Relaxed structures: P4/mmm TaRu(101) on P63/mcm Hf5Si3(10-10)

3 cells of TaRu(101) on 1 of Hf5Si3(10-10), with [1-1-1] along [0001]; the film is strained by +4.8% and −1.6% in the plane and −2.1% along its normal. The learned potential PET-MAD placed the film on the substrate, for up to three pairs of terminations. DFT then relaxed up to 6 Å on each side of the interface, with the rest of the substrate held and the rest of the film rigid, and the same atoms of each slab alone.

The interface (20 Hf, 18 Ru, 12 Si and 18 Ta atoms), relaxed in r2SCAN+rVV10:
68
Lattice="5.4561 0 0 0 7.8458 0 0 0 38.4" pbc="T T F"
Si 1.361 2.375 6.714
Si 4.09 5.475 6.713
Hf 2.727 0.007 7.083
Hf 5.454 0.001 7.084
Hf 1.362 4.935 7.548
Hf 4.091 2.916 7.555
Si 4.092 0.881 9.335
Si 1.364 6.966 9.333
Hf 1.364 1.959 9.381
Hf 4.09 5.891 9.379
Hf 4.093 2.935 11.066
Hf 1.364 4.912 11.067
Hf 0 0 11.614
Hf 2.728 0 11.614
Si 1.364 2.391 12.002
Si 4.092 5.455 12.002
Si 4.092 1.532 13.49
Si 1.364 6.314 13.49
Hf 0 3.924 13.885
Hf 2.728 3.923 13.908
Hf 1.364 0.984 14.415
Hf 4.092 6.862 14.419
Si 1.33 3.042 16.133
Si 4.126 4.804 16.134
Hf 4.066 1.911 16.153
Hf 1.385 5.927 16.158
Hf 1.275 1.038 17.976
Hf 4.188 6.78 18.012
Hf 2.733 3.921 18.312
Hf 0 3.923 18.407
Si 3.927 1.48 18.772
Si 1.546 6.341 18.793
Ru 2.752 0.039 20.644
Ta 1.818 2.554 20.649
Ta 0.044 7.811 20.596
Ru 4.608 2.62 20.78
Ru 0.882 5.117 20.781
Ta 3.639 5.234 20.76
Ru 0.9 1.29 22.874
Ta 3.609 1.296 22.858
Ru 2.593 3.721 22.861
Ta 1.923 6.48 22.855
Ru 4.645 6.688 22.882
Ta 5.337 4.001 23.052
Ta 3.699 5.214 25.011
Ta 5.438 0.044 25.075
Ru 2.68 0.069 25.086
Ru 4.333 2.478 25.068
Ta 1.635 2.75 25.092
Ru 1.021 5.468 25.095
Ru 0.848 1.371 27.268
Ta 3.576 1.371 27.268
Ru 2.667 3.987 27.268
Ta 5.395 3.987 27.268
Ta 1.758 6.602 27.268
Ru 4.486 6.602 27.268
Ru 2.704 0.039 29.477
Ta 5.427 0.048 29.517
Ta 1.79 2.663 29.517
Ru 4.522 2.655 29.477
Ru 0.885 5.27 29.477
Ta 3.609 5.278 29.517
Ru 0.89 1.345 31.527
Ru 2.708 3.96 31.527
Ru 4.527 6.575 31.527
Ta 3.614 1.363 31.72
Ta 5.433 3.979 31.72
Ta 1.796 6.594 31.72

The slab of P63/mcm Hf5Si3(10-10) alone (20 Hf and 12 Si atoms), relaxed in r2SCAN+rVV10:
32
Lattice="5.4561 0 0 0 7.8458 0 0 0 25.6" pbc="T T F"
Si 1.361 2.375 6.766
Si 4.09 5.475 6.764
Hf 2.727 0.007 7.135
Hf 5.454 0.001 7.136
Hf 4.091 2.916 7.607
Hf 1.362 4.935 7.599
Si 4.092 0.881 9.386
Hf 1.364 1.959 9.432
Hf 4.09 5.891 9.43
Si 1.364 6.966 9.384
Hf 4.093 2.935 11.117
Hf 1.364 4.912 11.118
Hf 0 0 11.665
Hf 2.728 0 11.665
Si 1.364 2.391 12.053
Si 4.092 5.455 12.053
Si 4.092 1.532 13.541
Si 1.364 6.314 13.541
Hf 0 3.923 13.95
Hf 2.728 3.923 13.95
Hf 1.364 0.984 14.483
Hf 4.092 6.862 14.483
Hf 4.092 1.988 16.177
Si 1.364 3.035 16.219
Si 4.092 4.81 16.218
Hf 1.364 5.857 16.176
Hf 4.092 6.873 17.944
Hf 1.364 0.975 17.95
Hf 0 3.924 18.459
Hf 2.728 3.924 18.46
Si 4.092 1.556 18.845
Si 1.364 6.291 18.842

The strained slab of P4/mmm TaRu(101) alone (18 Ru and 18 Ta atoms), relaxed in r2SCAN+rVV10:
36
Lattice="5.4561 0 0 0 7.8458 0 0 0 25.6" pbc="T T F"
Ta 5.375 0.003 7.222
Ta 1.738 2.619 7.223
Ta 3.558 5.234 7.222
Ru 2.651 0.016 7.445
Ru 4.47 2.631 7.445
Ru 0.831 5.247 7.445
Ta 3.56 1.32 9.42
Ta 5.379 3.935 9.42
Ta 1.741 6.55 9.42
Ru 0.828 1.319 9.514
Ru 2.647 3.934 9.515
Ru 4.465 6.549 9.514
Ru 2.654 0.01 11.696
Ta 5.383 0.007 11.708
Ta 1.746 2.623 11.707
Ru 4.472 2.625 11.696
Ru 0.835 5.24 11.696
Ta 3.565 5.238 11.707
Ru 0.852 1.305 13.896
Ta 3.58 1.305 13.896
Ru 2.671 3.92 13.896
Ta 5.399 3.92 13.896
Ta 1.762 6.535 13.896
Ru 4.49 6.535 13.896
Ta 1.794 2.596 16.145
Ru 4.527 2.588 16.104
Ru 0.889 5.203 16.104
Ta 3.613 5.212 16.145
Ru 2.708 7.819 16.104
Ta 5.431 7.827 16.145
Ru 0.894 1.278 18.154
Ru 2.712 3.894 18.154
Ru 4.531 6.509 18.154
Ta 3.618 1.297 18.347
Ta 5.437 3.912 18.347
Ta 1.8 6.527 18.347

The interface (20 Hf, 18 Ru, 12 Si and 18 Ta atoms), relaxed in r2SCAN+rVV10:
68
Lattice="5.4561 0 0 0 7.8458 0 0 0 38.4" pbc="T T F"
Si 4.098 0.87 6.754
Hf 1.365 1.866 6.834
Hf 4.088 5.982 6.832
Si 1.359 6.978 6.751
Hf 4.093 2.942 8.405
Hf 1.364 4.902 8.404
Hf 0 0.001 9.016
Hf 2.728 0.001 9.012
Si 1.368 2.39 9.402
Si 4.094 5.456 9.4
Si 4.092 1.54 10.874
Si 1.366 6.304 10.872
Hf 0 3.922 11.269
Hf 2.728 3.924 11.268
Hf 1.364 0.991 11.813
Hf 4.092 6.855 11.813
Hf 4.092 1.981 13.529
Si 1.364 3.064 13.529
Si 4.092 4.782 13.529
Hf 1.364 5.865 13.529
Hf 1.351 0.974 15.207
Hf 4.097 6.875 15.207
Hf 2.727 3.929 15.796
Hf 5.454 3.923 15.802
Si 4.064 1.52 16.174
Si 1.376 6.33 16.174
Si 1.348 2.359 17.663
Si 4.116 5.491 17.672
Hf 5.455 0.011 18.036
Hf 2.728 7.843 18.172
Hf 4.087 2.914 18.532
Hf 1.362 4.931 18.529
Ta 0.996 1.482 20.377
Ta 4.503 6.423 20.395
Ru 3.701 1.267 20.669
Ru 1.764 6.604 20.678
Ru 0.009 3.946 20.825
Ta 2.729 3.968 20.92
Ta 2.775 7.844 22.719
Ru 0.031 0.018 22.785
Ta 4.492 2.648 22.837
Ru 3.78 5.461 22.835
Ru 1.744 2.426 22.863
Ta 1.013 5.191 22.93
Ta 2.696 3.947 24.913
Ru 3.667 1.248 25.029
Ta 0.93 1.254 24.988
Ta 4.721 6.447 24.996
Ru 2.004 6.669 25.007
Ru 5.398 3.721 25.064
Ru 1.882 2.559 27.198
Ta 4.61 2.559 27.198
Ta 0.973 5.175 27.198
Ru 3.701 5.175 27.198
Ru 0.063 7.79 27.198
Ta 2.792 7.79 27.198
Ta 1.005 1.236 29.447
Ru 3.738 1.227 29.407
Ru 0.1 3.843 29.407
Ta 2.824 3.851 29.447
Ru 1.919 6.458 29.407
Ta 4.643 6.466 29.447
Ru 1.923 2.533 31.456
Ru 3.742 5.148 31.456
Ru 0.105 7.764 31.456
Ta 4.648 2.552 31.649
Ta 1.011 5.167 31.649
Ta 2.829 7.782 31.649

The slab of P63/mcm Hf5Si3(10-10) alone (20 Hf and 12 Si atoms), relaxed in r2SCAN+rVV10:
32
Lattice="5.4561 0 0 0 7.8458 0 0 0 25.6" pbc="T T F"
Si 4.098 0.87 6.947
Si 1.359 6.978 6.944
Hf 1.365 1.866 7.027
Hf 4.088 5.982 7.025
Hf 4.093 2.942 8.598
Hf 1.364 4.902 8.597
Hf 0 0.001 9.209
Hf 2.728 0.001 9.205
Si 1.368 2.39 9.595
Si 4.094 5.456 9.593
Si 4.092 1.54 11.067
Si 1.366 6.304 11.065
Hf 0 3.922 11.462
Hf 2.728 3.924 11.461
Hf 1.364 0.991 12.006
Hf 4.092 6.855 12.006
Hf 4.092 1.981 13.722
Si 1.364 3.064 13.722
Si 4.092 4.782 13.722
Hf 1.364 5.865 13.722
Hf 1.364 1.016 15.45
Hf 4.091 6.831 15.448
Hf 0 3.923 16.021
Hf 2.728 3.924 16.021
Si 4.092 1.516 16.323
Si 1.363 6.33 16.323
Si 1.365 2.404 18.034
Si 4.094 5.442 18.034
Hf 0 0.001 18.207
Hf 2.728 0 18.204
Hf 4.092 2.819 18.645
Hf 1.367 5.028 18.645

The interface (20 Hf, 18 Ru, 12 Si and 18 Ta atoms), relaxed in r2SCAN+rVV10:
68
Lattice="5.4561 0 0 0 7.8458 0 0 0 38.4" pbc="T T F"
Hf 4.095 2.814 6.751
Hf 1.36 5.035 6.75
Hf 0.001 0.001 7.196
Hf 2.728 7.845 7.193
Si 1.369 2.407 7.394
Si 4.093 5.44 7.389
Si 4.09 1.504 9.091
Si 1.364 6.341 9.09
Hf 2.727 3.925 9.38
Hf 5.455 3.923 9.381
Hf 1.363 1.008 9.972
Hf 4.089 6.837 9.971
Hf 4.092 1.981 11.686
Si 1.364 3.064 11.686
Si 4.092 4.782 11.686
Hf 1.364 5.865 11.686
Hf 1.364 0.991 13.402
Hf 4.092 6.855 13.402
Hf 0 3.923 13.943
Hf 2.728 3.923 13.939
Si 4.072 1.535 14.348
Si 1.385 6.311 14.348
Si 1.39 2.395 15.814
Si 4.067 5.45 15.814
Hf 0 -0.001 16.184
Hf 2.728 0 16.285
Hf 4.126 2.939 16.795
Hf 1.331 4.906 16.795
Si 4.261 0.828 18.467
Hf 1.499 1.998 18.468
Hf 3.96 5.847 18.468
Si 1.196 7.017 18.47
Ta 4.434 2.719 20.305
Ta 1.028 5.123 20.305
Ta 2.731 -0.001 20.511
Ru 0.002 0.007 20.597
Ru 1.789 2.708 20.922
Ru 3.67 5.129 20.919
Ta 0.859 1.298 22.774
Ru 3.683 1.293 22.824
Ru 1.769 6.548 22.813
Ta 4.603 6.544 22.764
Ru 0.003 3.921 22.902
Ta 2.731 3.921 22.963
Ru 1.755 2.435 25.032
Ru 3.711 5.416 25.01
Ru 0.004 7.842 25.032
Ta 2.733 7.837 24.995
Ta 4.506 2.65 25.058
Ta 0.958 5.184 25.056
Ta 0.925 1.284 27.226
Ru 3.653 1.284 27.226
Ru 0.016 3.899 27.226
Ta 2.744 3.899 27.226
Ru 1.835 6.514 27.226
Ta 4.562 6.514 27.226
Ru 1.871 2.567 29.434
Ru 3.69 5.182 29.434
Ru 0.053 7.797 29.434
Ta 4.595 2.575 29.475
Ta 0.958 5.19 29.475
Ta 2.776 7.806 29.475
Ru 3.695 1.257 31.484
Ru 0.057 3.873 31.484
Ru 1.876 6.488 31.484
Ta 0.963 1.276 31.677
Ta 2.782 3.891 31.677
Ta 4.601 6.506 31.677

The slab of P63/mcm Hf5Si3(10-10) alone (20 Hf and 12 Si atoms), relaxed in r2SCAN+rVV10:
32
Lattice="5.4561 0 0 0 7.8458 0 0 0 25.6" pbc="T T F"
Hf 4.095 2.814 6.944
Hf 1.36 5.035 6.943
Hf 0.001 0.001 7.389
Hf 2.728 7.845 7.386
Si 1.369 2.407 7.587
Si 4.093 5.44 7.582
Si 4.09 1.504 9.284
Si 1.364 6.341 9.283
Hf 2.727 3.925 9.573
Hf 5.455 3.923 9.574
Hf 1.363 1.008 10.165
Hf 4.089 6.837 10.164
Hf 4.092 1.981 11.88
Si 1.364 3.064 11.88
Si 4.092 4.782 11.88
Hf 1.364 5.865 11.88
Hf 1.364 0.991 13.595
Hf 4.092 6.855 13.595
Hf 0 3.923 14.142
Hf 2.728 3.923 14.142
Si 4.092 1.537 14.545
Si 1.364 6.309 14.545
Si 1.364 2.396 16.011
Si 4.092 5.45 16.011
Hf 0 0 16.415
Hf 2.728 0 16.414
Hf 4.092 2.938 17.008
Hf 1.364 4.908 17.008
Hf 1.365 1.894 18.583
Hf 4.092 5.953 18.583
Si 4.092 0.844 18.68
Si 1.365 7.002 18.68
